Relaxed structures from a DFT study of N on O's site next to interstitial H in Sc2O3 (Ia-3)

They can include metastable forms, forms that only their symmetry keeps from distorting, and reference structures, such as a clean host or a free molecule. Many lattices were held, and may come from another functional. Learned potentials proposed many of the starting structures, and made any amorphous part.

A supercell with the defect (1 H, 1 N, 47 O and 32 Sc atoms), relaxed in HSE06:
81
Lattice="0 9.8337 0 0 0 -9.8337 -9.8337 0 0" pbc="T T T"
Sc -2.407 2.116 -9.797
Sc -4.896 9.78 -9.795
O -6.293 1.285 -8.896
O -3.53 3.628 -8.895
O -8.445 6.206 -8.888
O -1.388 8.538 -8.886
O -0.911 1.371 -8.526
O -8.89 3.526 -8.544
O -3.974 6.309 -8.545
O -5.873 8.422 -8.528
O -3.612 0.94 -8.4
O -6.208 3.973 -8.45
O -1.289 5.857 -8.446
O -8.544 8.887 -8.443
Sc -4.913 2.453 -7.719
Sc -0.001 7.374 -7.723
Sc -7.728 4.915 -7.377
Sc -2.812 4.922 -7.379
Sc -7.028 9.832 -7.376
Sc -2.097 9.829 -7.362
Sc -9.828 2.458 -7.016
Sc -4.918 7.372 -7.017
O -8.544 0.937 -6.302
O -1.291 3.979 -6.31
O -6.211 5.863 -6.311
O -3.625 8.883 -6.301
O -5.865 1.389 -6.212
O -3.977 3.535 -6.214
O -8.893 6.304 -6.205
O -0.939 8.441 -6.194
O -1.383 1.295 -5.852
O -8.452 3.627 -5.862
O -3.526 6.211 -5.861
O -6.31 8.542 -5.859
Sc -0.006 0.001 -4.904
Sc -7.389 2.1 -4.926
Sc -2.451 2.823 -4.93
Sc -4.917 4.934 -4.931
Sc -0.001 4.922 -4.914
Sc -7.382 7.026 -4.915
Sc -2.462 7.734 -4.904
Sc -4.923 9.825 -4.926
O -3.536 1.3 -4.003
O -6.322 3.643 -4.003
O -1.391 6.211 -3.97
O -8.45 8.544 -3.971
O -6.223 0.936 -3.559
O -8.895 1.389 -3.622
O -0.941 3.529 -3.625
O -3.621 4 -3.562
O -5.861 6.314 -3.63
O -3.981 8.458 -3.62
O -8.547 5.862 -3.526
O -1.306 8.905 -3.515
Sc -4.922 2.474 -2.919
Sc -0.007 7.381 -2.809
Sc -7.718 0 -2.454
Sc -7.024 4.919 -2.462
Sc -2.107 4.911 -2.456
Sc -2.83 0.036 -2.444
Sc -9.831 2.458 -2.104
Sc -4.917 7.378 -2.11
O -1.287 0.94 -1.378
O -8.536 3.974 -1.39
O -3.626 5.858 -1.39
O -6.208 8.878 -1.379
N -4.02 1.465 -1.258
O -5.858 3.528 -1.304
O -0.941 6.305 -1.291
O -8.891 8.442 -1.29
O -8.442 1.288 -0.941
O -1.368 3.632 -0.935
O -6.308 6.203 -0.944
O -3.52 8.542 -0.941
H -4.641 2.129 -0.783
Sc -7.378 2.808 0
Sc -9.826 4.92 -0.002
Sc -4.919 4.926 -0.001
Sc -2.451 7.019 -0.002
Sc -7.379 7.722 -0.001
Sc -9.83 9.824 0.001

A supercell with the defect (1 H, 1 N, 47 O and 32 Sc atoms), relaxed in PBEsol:
81
Lattice="0 9.8337 0 0 0 -9.8337 -9.8337 0 0" pbc="T T T"
Sc -2.408 2.11 -9.794
Sc -7.379 2.814 -9.833
Sc -4.894 9.779 -9.793
O -6.291 1.284 -8.899
O -3.532 3.627 -8.898
O -8.446 6.206 -8.889
O -1.388 8.537 -8.887
O -0.907 1.369 -8.525
O -8.892 3.527 -8.544
O -3.975 6.308 -8.544
O -5.873 8.422 -8.527
O -3.61 0.939 -8.401
O -6.209 3.974 -8.45
O -1.289 5.855 -8.447
O -8.544 8.888 -8.444
Sc -4.913 2.453 -7.725
Sc 0 7.373 -7.729
Sc -7.735 4.915 -7.377
Sc -2.819 4.922 -7.379
Sc -7.021 9.832 -7.376
Sc -2.09 9.828 -7.361
Sc -9.827 2.458 -7.01
Sc -4.918 7.372 -7.011
O -8.544 0.936 -6.301
O -1.291 3.981 -6.309
O -6.212 5.862 -6.31
O -3.625 8.884 -6.3
O -5.864 1.388 -6.213
O -3.979 3.536 -6.215
O -8.895 6.303 -6.205
O -0.938 8.441 -6.194
O -1.382 1.295 -5.851
O -8.452 3.627 -5.86
O -3.526 6.211 -5.859
O -6.31 8.542 -5.857
Sc -0.006 0.001 -4.903
Sc -7.389 2.093 -4.926
Sc -2.45 2.83 -4.931
Sc -4.917 4.935 -4.931
Sc -0.001 4.921 -4.914
Sc -7.382 7.019 -4.914
Sc -2.462 7.741 -4.903
Sc -4.923 9.824 -4.926
O -3.536 1.301 -4.007
O -6.322 3.643 -4.003
O -1.39 6.211 -3.972
O -8.451 8.543 -3.972
O -6.224 0.933 -3.56
O -8.896 1.387 -3.621
O -0.939 3.529 -3.624
O -3.62 4.002 -3.563
O -5.859 6.313 -3.629
O -3.982 8.46 -3.619
O -8.545 5.86 -3.526
O -1.306 8.906 -3.516
Sc -4.919 2.471 -2.929
Sc -0.008 7.381 -2.816
Sc -7.724 0 -2.454
Sc -7.016 4.918 -2.462
Sc -2.1 4.911 -2.456
Sc -2.838 0.041 -2.441
Sc -9.831 2.457 -2.097
Sc -4.917 7.379 -2.103
O -1.288 0.939 -1.377
O -8.535 3.975 -1.389
O -3.625 5.858 -1.389
O -6.208 8.879 -1.377
N -4.021 1.462 -1.26
O -5.853 3.524 -1.302
O -0.939 6.303 -1.292
O -8.892 8.442 -1.291
O -8.443 1.288 -0.939
O -1.368 3.631 -0.933
O -6.307 6.202 -0.942
O -3.521 8.542 -0.939
H -4.654 2.151 -0.794
Sc -9.826 4.92 -0.002
Sc -4.919 4.927 0.001
Sc -2.451 7.013 -0.002
Sc -7.379 7.728 -0.002
Sc -9.83 9.824 0.001

A supercell with the defect (1 H, 1 N, 47 O and 32 Sc atoms), relaxed in RPBE:
81
Lattice="0 9.8337 0 0 0 -9.8337 -9.8337 0 0" pbc="T T T"
Sc -2.407 2.114 -9.794
Sc -4.89 9.778 -9.794
O -6.302 1.28 -8.904
O -3.52 3.632 -8.902
O -8.434 6.202 -8.894
O -1.399 8.541 -8.892
O -0.902 1.378 -8.53
O -8.897 3.515 -8.549
O -3.98 6.32 -8.549
O -5.868 8.411 -8.532
O -3.615 0.935 -8.391
O -6.204 3.979 -8.44
O -1.284 5.85 -8.436
O -8.548 8.893 -8.433
Sc -4.914 2.454 -7.721
Sc 0 7.373 -7.725
Sc -7.026 -0.001 -7.377
Sc -7.73 4.914 -7.377
Sc -2.815 4.922 -7.38
Sc -2.094 9.828 -7.361
Sc -9.827 2.458 -7.014
Sc -4.918 7.372 -7.015
O -8.549 0.931 -6.311
O -1.288 3.985 -6.32
O -6.207 5.857 -6.322
O -3.629 8.889 -6.311
O -5.86 1.399 -6.208
O -3.984 3.525 -6.21
O -8.9 6.314 -6.201
O -0.933 8.43 -6.19
O -8.442 3.631 -5.856
O -3.515 6.207 -5.855
O -6.321 8.547 -5.853
O -1.393 1.291 -5.845
Sc -0.006 0.001 -4.903
Sc -7.389 2.099 -4.926
Sc -2.451 2.826 -4.93
Sc -4.918 4.934 -4.931
Sc -0.002 4.922 -4.914
Sc -7.383 7.024 -4.915
Sc -2.463 7.736 -4.903
Sc -4.923 9.825 -4.926
O -3.526 1.297 -4.008
O -6.332 3.647 -4.008
O -1.402 6.206 -3.976
O -8.44 8.548 -3.977
O -8.901 1.398 -3.625
O -0.935 3.518 -3.629
O -3.625 4.007 -3.551
O -5.855 6.324 -3.634
O -3.987 8.449 -3.624
O -6.219 0.929 -3.548
O -8.551 5.856 -3.516
O -1.303 8.911 -3.505
Sc -4.92 2.472 -2.919
Sc -0.008 7.382 -2.811
Sc -7.719 0 -2.454
Sc -7.022 4.919 -2.463
Sc -2.105 4.91 -2.455
Sc -2.832 0.041 -2.443
Sc -9.831 2.458 -2.102
Sc -4.916 7.379 -2.109
O -1.283 0.935 -1.388
O -8.54 3.98 -1.401
O -3.63 5.852 -1.4
O -6.202 8.886 -1.388
N -4.021 1.469 -1.256
O -5.853 3.519 -1.302
O -0.934 6.314 -1.287
O -8.897 8.431 -1.287
O -8.433 1.283 -0.934
O -1.379 3.636 -0.929
O -6.318 6.199 -0.938
O -3.508 8.546 -0.937
H -4.646 2.141 -0.779
Sc -7.378 2.809 0
Sc -9.825 4.92 -0.003
Sc -4.92 4.928 -0.001
Sc -2.45 7.017 -0.002
Sc -7.379 7.724 -0.002
Sc -9.83 9.823 0

A supercell with the defect (1 H, 1 N, 47 O and 32 Sc atoms), relaxed in r2SCAN:
81
Lattice="0 9.8337 0 0 0 -9.8337 -9.8337 0 0" pbc="T T T"
Sc -2.406 2.116 -9.794
Sc -4.894 9.778 -9.793
O -6.293 1.284 -8.9
O -3.529 3.629 -8.898
O -8.443 6.205 -8.891
O -1.39 8.538 -8.89
O -0.907 1.371 -8.526
O -8.893 3.523 -8.545
O -3.976 6.312 -8.545
O -5.871 8.419 -8.529
O -3.612 0.938 -8.397
O -6.208 3.976 -8.448
O -1.289 5.853 -8.444
O -8.544 8.89 -8.44
Sc -4.913 2.454 -7.72
Sc -0.001 7.373 -7.724
Sc -7.73 4.915 -7.377
Sc -2.814 4.922 -7.38
Sc -7.026 9.833 -7.376
Sc -2.095 9.828 -7.361
Sc -9.827 2.458 -7.015
Sc -4.918 7.372 -7.016
O -8.545 0.934 -6.304
O -1.291 3.982 -6.313
O -6.211 5.86 -6.314
O -3.625 8.887 -6.303
O -5.862 1.392 -6.212
O -3.981 3.533 -6.213
O -8.896 6.306 -6.205
O -0.937 8.438 -6.194
O -8.451 3.628 -5.859
O -3.525 6.211 -5.857
O -6.312 8.543 -5.855
O -1.385 1.293 -5.849
Sc -0.006 0.001 -4.904
Sc -7.389 2.1 -4.926
Sc -2.451 2.824 -4.931
Sc -4.918 4.934 -4.931
Sc -0.002 4.921 -4.915
Sc -7.382 7.025 -4.915
Sc -2.463 7.735 -4.904
Sc -4.923 9.825 -4.926
O -3.533 1.299 -4.006
O -6.325 3.644 -4.004
O -1.393 6.21 -3.974
O -8.449 8.544 -3.975
O -6.223 0.934 -3.558
O -8.898 1.391 -3.623
O -0.939 3.526 -3.626
O -3.622 4.002 -3.56
O -5.858 6.317 -3.63
O -3.983 8.456 -3.62
O -8.548 5.859 -3.523
O -1.306 8.908 -3.513
Sc -4.922 2.474 -2.918
Sc -0.008 7.381 -2.81
Sc -7.719 0 -2.455
Sc -7.023 4.92 -2.462
Sc -2.106 4.91 -2.457
Sc -2.829 0.037 -2.444
Sc -9.831 2.458 -2.103
Sc -4.917 7.379 -2.109
O -1.286 0.938 -1.381
O -8.537 3.977 -1.392
O -3.627 5.855 -1.392
O -6.206 8.883 -1.381
N -4.02 1.466 -1.257
O -5.857 3.528 -1.305
O -0.938 6.307 -1.292
O -8.894 8.439 -1.29
O -8.44 1.287 -0.938
O -1.37 3.632 -0.932
O -6.31 6.204 -0.94
O -3.518 8.542 -0.938
H -4.639 2.13 -0.777
Sc -7.378 2.809 -0.001
Sc -9.826 4.92 -0.003
Sc -4.92 4.928 0
Sc -2.45 7.018 -0.002
Sc -7.379 7.723 -0.002
Sc -9.829 9.824 0
